Relaxed structures: Fm-3m CaO(100) on P41212 SiO2(001)

2 cells of CaO(100) on 1 of SiO2(001), with [010] along [100]; the film is strained by +3.4% and +3.4% in the plane and −1.4% along its normal. The learned potential PET-MAD placed the film on the substrate, for up to three pairs of terminations. DFT then relaxed up to 6 Å on each side of the interface, with the rest of the substrate held and the rest of the film rigid, and the same atoms of each slab alone.

The interface (16 Ca, 38 O and 11 Si atoms), relaxed in r2SCAN+rVV10:
65
Lattice="4.9536 0 0 0 4.9536 0 0 0 50.4" pbc="T T F"
O 4.165 1.311 7.438
Si 0.475 0.944 8.182
O 1.103 4.433 8.35
O 1.343 1.916 9.118
Si 1.529 3.457 9.568
O 3.064 3.668 10.005
O 0.587 3.775 10.847
Si 4 3.99 11.28
O 3.791 0.576 11.719
O 3.651 3.046 12.539
Si 3.441 1.513 12.988
O 1.908 1.302 13.438
O 4.385 1.174 14.252
Si 0.964 0.964 14.702
O 1.174 4.385 15.152
O 1.302 1.908 15.966
Si 1.513 3.441 16.416
O 3.046 3.651 16.866
O 0.569 3.779 17.68
Si 3.989 3.989 18.13
O 3.779 0.569 18.58
O 3.651 3.046 19.394
Si 3.441 1.513 19.844
O 1.907 1.286 20.287
O 4.388 1.179 21.106
Si 0.967 0.979 21.561
O 1.185 4.404 22.039
O 1.349 1.935 22.798
Si 1.29 3.437 23.321
O 3.868 1.204 24.317
O 2.527 3.788 24.288
O 0.111 3.716 24.389
Si 3.803 4.673 24.729
Ca 3.815 2.096 26.367
O 3.772 4.536 26.414
Ca 1.325 4.518 26.478
O 1.342 1.972 26.637
Ca 1.329 2.035 28.831
O 3.809 2.044 28.832
O 1.322 4.5 28.814
Ca 3.802 4.527 28.864
O 1.327 2.038 31.187
Ca 3.804 2.038 31.187
Ca 1.327 4.514 31.187
O 3.804 4.514 31.187
Ca 1.327 2.038 33.551
O 3.804 2.038 33.551
O 1.327 4.514 33.551
Ca 3.804 4.514 33.551
O 1.327 2.038 35.915
Ca 3.804 2.038 35.915
Ca 1.327 4.514 35.915
O 3.804 4.514 35.915
Ca 1.327 2.038 38.28
O 3.804 2.038 38.28
O 1.327 4.514 38.28
Ca 3.804 4.514 38.28
O 1.324 2.036 40.634
Ca 3.807 2.038 40.639
Ca 1.33 4.515 40.639
O 3.801 4.513 40.634
O 3.803 2.033 42.937
O 1.326 4.51 42.937
Ca 1.328 2.036 42.958
Ca 3.805 4.513 42.958

The strained slab of Fm-3m CaO(100) alone (16 Ca and 16 O atoms), relaxed in r2SCAN+rVV10:
32
Lattice="4.9536 0 0 0 4.9536 0 0 0 30.24" pbc="T T F"
O 1.329 2.028 6.92
Ca 3.807 2.029 6.905
Ca 1.33 4.505 6.905
O 3.806 4.504 6.92
Ca 1.33 2.029 9.221
O 3.806 2.029 9.211
O 1.329 4.505 9.211
Ca 3.807 4.505 9.221
O 1.33 2.029 11.574
Ca 3.807 2.029 11.574
Ca 1.33 4.506 11.574
O 3.807 4.506 11.574
Ca 1.33 2.029 13.939
O 3.807 2.029 13.939
O 1.33 4.506 13.939
Ca 3.807 4.506 13.939
O 1.33 2.029 16.303
Ca 3.807 2.029 16.303
Ca 1.33 4.506 16.303
O 3.807 4.506 16.303
Ca 1.33 2.029 18.667
O 3.807 2.029 18.667
O 1.33 4.506 18.667
Ca 3.807 4.506 18.667
O 1.327 2.027 21.021
Ca 3.809 2.03 21.027
Ca 1.333 4.507 21.027
O 3.804 4.504 21.021
Ca 1.331 2.027 23.345
O 3.805 2.025 23.324
O 1.329 4.501 23.324
Ca 3.808 4.504 23.345

The interface (16 Ca, 38 O and 11 Si atoms), relaxed in r2SCAN+rVV10:
65
Lattice="4.9536 0 0 0 4.9536 0 0 0 50.4" pbc="T T F"
O 3.043 1.301 7.127
Si 1.907 0.943 8.053
O 1.261 4.457 8.353
O 1.221 1.936 9.124
Si 1.504 3.454 9.6
O 3.039 3.633 10.072
O 0.56 3.786 10.86
Si 3.986 3.989 11.328
O 3.769 0.571 11.771
O 3.651 3.046 12.592
Si 3.441 1.513 13.042
O 1.908 1.302 13.492
O 4.385 1.174 14.306
Si 0.964 0.964 14.756
O 1.174 4.385 15.206
O 1.302 1.908 16.02
Si 1.513 3.441 16.469
O 3.046 3.651 16.919
O 0.569 3.779 17.733
Si 3.989 3.989 18.183
O 3.779 0.569 18.633
O 3.651 3.046 19.447
Si 3.441 1.513 19.897
O 1.905 1.269 20.327
O 4.388 1.205 21.167
Si 0.969 1.013 21.619
O 1.167 4.464 22.159
O 1.384 1.996 22.812
Si 1.443 3.485 23.389
O 2.82 3.763 24.165
O 0.391 3.615 24.623
O 3.893 1.337 24.675
Si 3.925 2.865 24.932
O 3.79 3.146 26.605
Ca 3.826 0.58 26.714
Ca 1.378 3.152 26.776
O 1.387 0.643 26.969
O 1.35 3.13 29.126
Ca 1.357 0.653 29.153
O 3.84 0.652 29.159
Ca 3.837 3.112 29.181
O 1.358 0.647 31.505
Ca 3.834 0.647 31.505
Ca 1.358 3.124 31.505
O 3.834 3.124 31.505
Ca 1.358 0.647 33.87
O 3.834 0.647 33.87
O 1.358 3.124 33.87
Ca 3.834 3.124 33.87
O 1.358 0.647 36.234
Ca 3.834 0.647 36.234
Ca 1.358 3.124 36.234
O 3.834 3.124 36.234
Ca 1.358 0.647 38.598
O 3.834 0.647 38.598
O 1.358 3.124 38.598
Ca 3.834 3.124 38.598
O 1.355 0.646 40.952
Ca 3.837 0.648 40.958
Ca 1.36 3.125 40.958
O 3.832 3.122 40.952
Ca 1.359 0.646 43.276
O 3.833 0.643 43.255
O 1.356 3.12 43.255
Ca 3.835 3.123 43.276
